Relaxed surfaces of PbNb2O6 (P-3)

Miller indices refer to the conventional cell with roughly a = 5.3 Å, c = 5.3 Å. A slab's termination, or an adsorbate's site, needn't be the most stable one. Unless it was free, the lattice is the bulk crystal's, which may come from another functional.

A (0001) slab (12 Nb, 36 O and 6 Pb atoms), relaxed in r2SCAN:
54
Lattice="5.3384 0 0 0 9.2464 0 0 0 30.6702" pbc="T T F"
Pb 5.302 0.005 7.797
O 3.733 2.688 8.913
O 0.551 4.655 8.887
O 3.798 6.604 8.885
O 3.402 0.029 9.018
O 0.974 1.605 9.029
O 0.977 7.686 9.056
Nb 5.317 3.115 9.816
Nb 2.729 7.692 10.025
Nb 5.316 6.134 10.064
Nb 2.729 1.585 10.272
O 1.672 6.325 11.04
O 1.657 2.945 11.063
O 4.649 4.614 11.064
O 2.174 0 11.22
O 4.331 1.88 11.231
O 4.272 7.361 11.236
Pb 2.713 4.641 12.623
Pb 5.306 9.234 12.741
O 3.674 2.821 14.225
O 0.597 4.64 14.219
O 3.713 6.413 14.225
O 3.331 0.019 14.255
O 1.025 1.724 14.252
O 1.004 7.498 14.25
Nb 5.331 3.076 15.111
Nb 2.676 7.711 15.149
Nb 5.332 6.158 15.521
Nb 2.676 1.548 15.559
O 4.334 1.802 16.446
O 1.644 2.899 16.419
O 4.677 4.604 16.415
O 1.666 6.371 16.42
O 4.294 7.457 16.445
O 2.072 9.23 16.451
Pb 2.702 4.636 17.929
Pb 5.295 9.229 18.047
O 3.677 2.743 19.439
O 3.735 6.508 19.434
O 0.496 4.623 19.45
O 3.358 0.01 19.606
O 1.013 1.678 19.607
O 0.998 7.544 19.63
Nb 5.278 3.039 20.398
Nb 5.278 6.178 20.645
Nb 2.692 7.736 20.606
Nb 2.691 1.508 20.854
O 1.695 3.018 21.641
O 1.692 6.183 21.614
O 4.606 4.594 21.652
O 4.275 1.935 21.757
O 4.21 7.266 21.786
O 2.118 9.215 21.783
Pb 2.706 4.618 22.873

A (0001) slab (6 Nb, 18 O and 3 Pb atoms), relaxed in r2SCAN with the first 9 atoms held:
27
Lattice="5.3384 0 0 -2.6692 4.6232 0 0 0 29.1213" pbc="T T F"
O 3.295 0.019 12.687
O 1.038 1.76 12.687
O 3.674 2.844 12.687
Nb 0 3.082 13.578
Nb 2.669 1.541 13.995
O -1.005 1.779 14.886
O 1.631 2.863 14.886
O -0.626 4.604 14.886
Pb 0 0 16.435
O 3.298 0.004 7.563
O 1.023 1.765 7.563
O 3.686 2.855 7.563
Nb 2.669 1.541 8.523
Nb 0 3.082 8.488
O -0.995 1.728 9.716
O 1.67 2.897 9.716
O -0.675 4.621 9.716
Pb 0 0 10.856
O 3.332 0.002 18.303
O 1.004 1.737 18.303
O 3.671 2.885 18.303
Nb 2.669 1.541 19.308
Nb 0 3.082 19.292
O -0.964 1.672 20.475
O 1.704 2.953 20.475
O -0.74 4.622 20.475
Pb 0 0 21.636

A (01-11) slab (6 Nb, 18 O and 3 Pb atoms), relaxed in r2SCAN:
27
Lattice="5.3384 0 0 -2.6692 7.0306 0 0 0 24.0235" pbc="T T F"
O 4.171 0.019 7.461
O 3.271 2.763 7.555
O -1.039 6.365 8.1
Nb 2.743 1.194 8.234
Pb -0.147 3.869 8.647
O 0.943 1.655 8.838
Nb 2.682 6.828 8.896
O 2.055 5.126 9.562
O 3.736 1.014 9.782
O -1.019 4.001 10.866
O -2.017 6.816 10.938
Nb 2.654 5.148 11.518
O 1.648 3.279 11.695
Pb 2.669 0.95 12.012
O 1.021 5.653 12.329
Nb 0.015 3.783 12.505
O -0.652 2.116 13.086
O -1.651 4.93 13.157
O 1.603 0.887 14.242
O 0.614 3.806 14.461
Nb -0.013 2.104 15.127
O 4.396 0.246 15.185
Pb 2.816 5.062 15.377
Nb 2.595 0.706 15.79
O 3.708 2.567 15.924
O -0.602 6.168 16.468
O 1.167 1.882 16.563
